Relaxed surfaces of AlP (F-43m)

Miller indices refer to the conventional cell with roughly a = 5.5 Å. A slab's termination, or an adsorbate's site, needn't be the most stable one. Unless it was free, the lattice is the bulk crystal's, which may come from another functional.

A (311) slab (18 Al and 18 P atoms), relaxed in r2SCAN+rVV10 with the first 12 atoms held:
36
Lattice="6.6994 0 0 2.2331 7.4065 0 0 0 27.5266" pbc="T T F"
Al 4.466 0.673 11.908
Al 5.583 4.377 11.908
P 2.233 1.347 12.32
P 3.35 5.05 12.32
Al 2.233 3.367 13.557
Al 3.35 7.07 13.557
P 5.583 0.337 13.969
P 6.699 4.04 13.969
Al 5.583 2.357 15.206
Al 6.699 6.06 15.206
P 3.35 3.03 15.619
P 4.466 6.733 15.619
P 4.256 0.696 7.193
P 5.389 4.474 7.202
Al 6.492 0.742 7.522
Al 7.222 3.195 7.511
Al 4.429 2.698 8.448
Al 5.622 6.389 8.51
P 2.242 3.402 9.084
P 3.367 7.03 9.079
Al 1.098 1.682 10.262
Al 2.179 5.414 10.271
P 5.543 2.368 10.659
P 6.656 6.074 10.683
Al 2.248 1.351 16.792
Al 3.322 5.048 16.84
P 6.719 2.053 17.208
P 7.8 5.693 17.414
Al 5.774 0.388 18.531
Al 6.677 3.928 18.621
P 3.51 0.983 18.848
P 4.388 4.73 19.038
Al 2.904 3.026 19.717
Al 4.152 6.976 19.715
P 6.887 0.758 20.644
P 7.512 2.943 20.666

A (310) slab (30 Al and 30 P atoms), relaxed in r2SCAN+rVV10 with the first 24 atoms held:
60
Lattice="8.649 0 0 0 10.9402 0 0 0 26.8934" pbc="T T F"
P 0 1.368 11.284
Al 4.324 2.735 11.284
P 0 6.838 11.284
Al 4.324 8.205 11.284
Al 6.919 0 12.149
P 2.595 4.103 12.149
Al 6.919 5.47 12.149
P 2.595 9.573 12.149
P 5.189 1.368 13.014
Al 0.865 2.735 13.014
P 5.189 6.838 13.014
Al 0.865 8.205 13.014
Al 3.46 0 13.879
P 7.784 4.103 13.879
Al 3.46 5.47 13.879
P 7.784 9.573 13.879
P 1.73 1.368 14.744
Al 6.054 2.735 14.744
P 1.73 6.838 14.744
Al 6.054 8.205 14.744
Al 0 0 15.609
P 4.324 4.103 15.609
Al 0 5.47 15.609
P 4.324 9.573 15.609
P 4.941 8.988 7.088
P 6.446 7.368 7.613
Al 0.21 0.546 7.658
P 6.793 1.461 7.659
Al 3.01 8.488 8.225
Al 1.921 2.331 8.288
P 0.761 4.271 8.525
P 0.912 9.468 8.634
Al 5.375 10.819 8.617
Al 5.394 5.903 9.038
Al 7.794 2.745 9.41
P 3.578 1.282 9.546
Al 7.718 8.167 9.508
P 3.342 6.733 9.664
P 6.07 4.108 10.377
Al 1.594 5.333 10.407
Al 1.75 10.923 10.425
P 6.091 9.571 10.483
P 6.88 6.833 16.409
P 6.905 1.375 16.518
Al 2.733 2.593 16.485
Al 2.571 8.193 16.47
P 0.981 3.997 17.224
Al 5.254 5.43 17.386
P 0.746 9.49 17.353
Al 5.181 0.013 17.484
Al 7.579 3.168 17.858
P 3.411 6.734 18.257
Al 7.6 8.084 18.274
P 3.565 1.538 18.371
Al 2.405 10.538 18.61
Al 1.313 5.752 18.664
Al 4.114 8.751 19.235
P 6.18 9.664 19.231
P 6.527 4.634 19.282
P 8.034 6.253 19.804

A (100) slab (12 Al and 12 P atoms), relaxed in r2SCAN+rVV10:
24
Lattice="5.4701 0 0 0 5.4701 0 0 0 30.3302" pbc="T T F"
Al 0 0 8.19
P 1.548 1.548 8.255
P 3.922 3.922 8.255
Al 2.735 0 9.676
Al 0 2.735 9.676
P 4.11 1.36 11.064
P 1.36 4.11 11.064
Al 0 0 12.441
Al 2.735 2.735 12.421
P 1.372 1.372 13.799
P 4.099 4.099 13.799
Al 2.735 0 15.165
Al 0 2.735 15.165
P 4.107 1.363 16.532
P 1.363 4.107 16.532
Al 0 0 17.91
Al 2.735 2.735 17.889
P 1.375 1.375 19.266
P 4.095 4.095 19.266
Al 2.735 0 20.654
Al 0 2.735 20.654
P 4.283 1.187 22.075
Al 2.735 2.735 22.14
P 1.187 4.283 22.075
